Relaxed structures from a DFT study of gaseous AlCl3(NHMe2); name: trichloro(dimethylamine)aluminium

They can include metastable forms and fragments. An ion may have rearranged or come apart. Learned potentials proposed many of the starting structures.

The cation of AlCl3(NHMe2) (1 Al, 2 C, 3 Cl, 7 H and 1 N atoms, charge +1, doublet), relaxed in ωB97X-D3(BJ):
14
pbc="F F F"
Al 3.325 0.252 0.11
Cl 2.02 1.066 1.523
Cl 5.352 0.427 0.173
Cl 2.265 -0.758 -1.376
C -1.555 0.637 0.97
N -0.784 -0.059 -0.014
C -1.326 -0.855 -1.073
H -1.513 0.053 1.913
H -1.091 1.614 1.176
H -2.6 0.733 0.648
H 0.237 0.021 0.046
H -1.23 -0.28 -2.018
H -2.383 -1.081 -0.886
H -0.718 -1.766 -1.192

The anion of AlCl3(NHMe2) (1 Al, 2 C, 3 Cl, 7 H and 1 N atoms, charge -1, doublet), relaxed in ωB97X-D3(BJ):
14
pbc="F F F"
Al 1.654 -0.291 -0.982
Cl 1.541 -2.619 -0.394
Cl 0.731 -0.366 -3
Cl 1.805 1.998 -0.567
C -1.21 0.656 -0.412
N -0.171 -0.274 0.049
C 0.067 -0.162 1.496
H -2.155 0.496 0.139
H -1.371 0.507 -1.487
H -0.856 1.683 -0.255
H -0.444 -1.233 -0.155
H -0.868 -0.302 2.068
H 0.482 0.834 1.705
H 0.796 -0.928 1.795

The neutral form of AlCl2(NHMe2) (1 Al, 2 C, 2 Cl, 7 H and 1 N atoms, doublet), relaxed in ωB97X-D3(BJ):
13
pbc="F F F"
Al 0.449 1.923 0.267
Cl 1.44 1.792 -1.633
Cl 1.777 1.824 1.952
C -1.39 -0.165 -0.623
N -0.314 0.038 0.372
C 0.732 -1.007 0.272
H -0.96 -0.052 -1.628
H -1.834 -1.168 -0.525
H -2.166 0.6 -0.485
H -0.72 -0.014 1.305
H 1.487 -0.834 1.049
H 1.211 -0.927 -0.712
H 0.291 -2.01 0.39

The cation of AlCl2(NHMe2) (1 Al, 2 C, 2 Cl, 7 H and 1 N atoms, charge +1, singlet), relaxed in ωB97X-D3(BJ):
13
pbc="F F F"
Al 1.178 1.238 0.609
Cl 2.17 1.638 -1.122
Cl 1.277 1.927 2.52
C -1.254 0.421 -0.544
N -0.187 -0.095 0.375
C 0.388 -1.39 -0.114
H -0.807 0.631 -1.525
H -2.046 -0.333 -0.656
H -1.688 1.341 -0.126
H -0.618 -0.267 1.285
H 1.128 -1.761 0.61
H 0.873 -1.219 -1.084
H -0.413 -2.133 -0.228

The anion of AlCl2(NHMe2) (1 Al, 2 C, 2 Cl, 7 H and 1 N atoms, charge -1, singlet), relaxed in ωB97X-D3(BJ):
13
pbc="F F F"
Al -1.778 -0.517 -1.112
Cl -2.996 0.381 0.682
Cl -1.501 1.524 -2.238
C 1.218 0.153 -0.764
N 0.009 0.135 0.057
C 0.173 -0.64 1.286
H 1.049 0.804 -1.632
H 2.102 0.503 -0.196
H 1.411 -0.869 -1.129
H -0.299 1.081 0.265
H -0.744 -0.555 1.884
H 0.315 -1.699 1.017
H 1.043 -0.301 1.879
